Relaxed structures: F-43m ZnSe(100) on P21/c ZnAs2(100)

4 cells of ZnSe(100) on 1 of ZnAs2(100), with [01-1] along [010]; the film is strained by −0.1% and −4.2% in the plane and +2.4% along its normal. The learned potential PET-MAD placed the film on the substrate, for up to three pairs of terminations. DFT then relaxed up to 6 Å on each side of the interface, with the rest of the substrate held and the rest of the film rigid, and the same atoms of each slab alone.

The strained slab of F-43m ZnSe(100) alone (28 Se and 28 Zn atoms), relaxed in r2SCAN+rVV10:
56
Lattice="7.6511 0 0 0 7.9776 0 0 0 32" pbc="T T F"
Zn 2.544 3.231 7.104
Zn 6.369 7.22 7.104
Se 2.544 0.985 7.238
Se 6.37 1.488 7.238
Se 6.37 4.974 7.238
Se 2.544 5.477 7.238
Zn 0.631 1.235 8.769
Zn 4.457 1.235 8.77
Zn 0.631 5.224 8.77
Zn 4.457 5.224 8.769
Se 0.645 3.23 10.197
Se 4.443 3.23 10.197
Se 0.617 7.219 10.197
Se 4.47 7.218 10.197
Zn 2.544 3.23 11.692
Zn 6.37 3.23 11.672
Zn 2.544 7.218 11.672
Zn 6.369 7.218 11.691
Se 2.542 1.235 13.086
Se 6.368 1.235 13.086
Se 2.542 5.224 13.086
Se 6.368 5.224 13.086
Zn 0.63 1.235 14.571
Zn 4.455 1.235 14.571
Zn 0.63 5.224 14.571
Zn 4.455 5.224 14.571
Se 0.63 3.23 15.977
Se 4.455 3.23 15.977
Se 0.63 7.218 15.977
Se 4.455 7.218 15.977
Zn 2.542 3.23 17.462
Zn 6.368 3.23 17.462
Zn 2.542 7.218 17.462
Zn 6.368 7.218 17.462
Se 2.542 1.235 18.868
Se 6.368 1.235 18.868
Se 2.542 5.224 18.868
Se 6.368 5.224 18.868
Zn 0.63 1.235 20.354
Zn 4.455 1.235 20.354
Zn 0.63 5.224 20.354
Zn 4.455 5.224 20.354
Se 0.626 3.245 21.756
Se 4.451 3.214 21.756
Se 0.626 7.203 21.756
Se 4.451 7.234 21.756
Zn 2.538 3.231 23.254
Zn 6.365 3.231 23.255
Zn 2.539 7.22 23.255
Zn 6.363 7.22 23.254
Se 2.234 1.237 24.714
Se 6.659 1.235 24.716
Se 2.834 5.224 24.716
Se 6.06 5.225 24.714
Zn 4.446 1.239 24.876
Zn 0.621 5.228 24.876

The interface (48 As, 28 Se and 52 Zn atoms), relaxed in r2SCAN+rVV10:
128
Lattice="7.6511 0 0 0 7.9776 0 0 0 61.44" pbc="T T F"
As 4.222 0.972 6.812
As 7.254 4.96 6.813
Zn 6.577 0.993 7.359
Zn 4.898 4.982 7.362
As 3.851 2.945 8.236
As 7.62 6.935 8.237
As 7.585 3.022 8.291
As 3.891 7.013 8.295
Zn 1.919 2.98 9.702
Zn 1.904 6.97 9.699
As 5.689 3 9.853
As 5.787 6.988 9.857
As 1.873 0.986 11.036
As 1.952 4.976 11.037
Zn 5.753 1.008 11.204
Zn 5.724 4.994 11.204
As 0.058 0.979 12.637
As 3.74 1.01 12.596
As 0.085 4.999 12.596
As 3.768 4.968 12.637
As 0.574 2.997 13.926
As 3.251 6.986 13.926
Zn 3.054 2.981 13.957
Zn 0.772 6.97 13.957
As 4.4 2.976 15.992
Zn 6.88 2.992 15.961
Zn 4.597 6.981 15.961
As 7.077 6.965 15.992
As 3.911 0.975 17.323
As 7.593 1.005 17.282
As 3.883 4.994 17.282
As 7.566 4.963 17.323
Zn 1.908 0.994 18.744
Zn 1.917 4.983 18.744
As 5.774 0.993 18.873
As 5.702 4.982 18.873
As 1.877 2.989 20.09
As 1.949 6.978 20.09
Zn 5.743 2.989 20.218
Zn 5.734 6.977 20.218
As 3.74 3.008 21.64
As 0.085 6.996 21.64
As 0.058 2.977 21.68
As 3.768 6.966 21.68
Zn 0.772 0.99 23.001
As 3.251 1.006 22.97
As 0.574 4.995 22.97
Zn 3.054 4.979 23.001
Zn 4.597 1.001 25.005
As 7.077 0.985 25.036
As 4.4 4.974 25.036
Zn 6.88 4.99 25.005
As 7.593 3.003 26.325
As 3.883 6.992 26.325
As 3.911 2.972 26.366
As 7.566 6.961 26.366
Zn 1.898 2.966 27.791
Zn 1.927 6.955 27.791
As 5.778 2.99 27.92
As 5.698 6.979 27.92
As 1.966 0.974 29.146
As 1.856 4.962 29.146
Zn 5.737 0.996 29.274
Zn 5.735 4.984 29.274
As 0.094 0.964 30.686
As 3.727 4.952 30.686
As 3.783 1.041 30.756
As 0.038 5.03 30.756
Zn 0.914 3.014 31.827
Zn 2.906 7.003 31.825
As 3.362 3.004 32.176
As 0.46 6.994 32.175
Se 7.476 2.267 34.015
Se 3.958 6.247 34.023
Zn 1.454 2.711 35.595
Zn 6.011 3.061 35.596
Zn 2.316 6.7 35.588
Zn 5.414 7.046 35.609
Se 1.919 0.703 36.937
Se 1.854 4.694 36.938
Se 5.687 0.972 36.996
Se 5.738 4.955 36.999
Zn 7.637 0.738 38.427
Zn 3.786 4.726 38.428
Zn 3.792 0.762 38.493
Zn 7.633 4.75 38.495
Se 7.63 2.736 39.865
Se 3.795 2.767 39.873
Se 3.794 6.726 39.864
Se 7.628 6.756 39.872
Zn 1.886 2.761 41.356
Zn 5.712 2.761 41.356
Zn 1.886 6.75 41.356
Zn 5.712 6.75 41.356
Se 1.886 0.766 42.761
Se 5.712 0.766 42.761
Se 1.886 4.755 42.761
Se 5.712 4.755 42.761
Zn 3.799 0.766 44.247
Zn 7.624 0.766 44.247
Zn 3.799 4.755 44.247
Zn 7.624 4.755 44.247
Se 3.799 2.761 45.653
Se 7.624 2.761 45.653
Se 3.799 6.75 45.653
Se 7.624 6.75 45.653
Zn 1.886 2.761 47.138
Zn 5.712 2.761 47.138
Zn 1.886 6.75 47.138
Zn 5.712 6.75 47.138
Se 1.886 0.766 48.544
Se 5.712 0.766 48.544
Se 1.886 4.755 48.544
Se 5.712 4.755 48.544
Zn 3.821 0.769 50.027
Zn 7.604 0.771 50.025
Zn 3.779 4.76 50.025
Zn 7.646 4.758 50.027
Se 3.795 2.764 51.445
Se 7.62 2.763 51.449
Se 3.795 6.752 51.449
Se 7.621 6.753 51.445
Zn 1.886 2.259 52.845
Zn 5.707 3.257 52.845
Zn 5.711 6.248 52.845
Zn 1.881 7.246 52.845
Se 1.874 0.762 54.574
Se 5.7 4.751 54.574

The strained slab of F-43m ZnSe(100) alone (28 Se and 28 Zn atoms), relaxed in r2SCAN+rVV10:
56
Lattice="7.6511 0 0 0 7.9776 0 0 0 34.56" pbc="T T F"
Se 7.622 2.737 6.911
Se 3.796 6.723 6.911
Zn 1.421 2.749 8.681
Zn 6.169 2.751 8.68
Zn 2.343 6.737 8.68
Zn 5.247 6.739 8.681
Se 1.884 0.752 10.02
Se 5.707 0.755 10.02
Se 1.882 4.742 10.021
Se 5.709 4.743 10.02
Zn 7.621 0.729 11.516
Zn 3.795 0.773 11.519
Zn 3.795 4.718 11.516
Zn 7.62 4.762 11.519
Se 3.795 2.746 12.929
Se 7.621 2.745 12.912
Se 3.796 6.734 12.912
Se 7.621 6.735 12.929
Zn 1.883 2.746 14.405
Zn 5.708 2.746 14.405
Zn 1.883 6.735 14.405
Zn 5.708 6.735 14.405
Se 1.883 0.752 15.81
Se 5.708 0.752 15.81
Se 1.883 4.741 15.81
Se 5.708 4.741 15.81
Zn 3.796 0.752 17.296
Zn 7.621 0.752 17.296
Zn 3.796 4.741 17.296
Zn 7.621 4.741 17.296
Se 3.796 2.746 18.702
Se 7.621 2.746 18.702
Se 3.796 6.735 18.702
Se 7.621 6.735 18.702
Zn 1.883 2.746 20.187
Zn 5.708 2.746 20.187
Zn 1.883 6.735 20.187
Zn 5.708 6.735 20.187
Se 1.883 0.752 21.593
Se 5.708 0.752 21.593
Se 1.883 4.741 21.593
Se 5.708 4.741 21.593
Zn 3.817 0.755 23.076
Zn 7.601 0.756 23.074
Zn 3.776 4.745 23.074
Zn 7.643 4.743 23.076
Se 3.792 2.749 24.494
Se 7.617 2.748 24.498
Se 3.792 6.737 24.498
Se 7.618 6.738 24.494
Zn 1.882 2.245 25.894
Zn 5.704 3.242 25.894
Zn 5.708 6.234 25.894
Zn 1.878 7.231 25.894
Se 1.871 0.747 27.622
Se 5.697 4.736 27.622
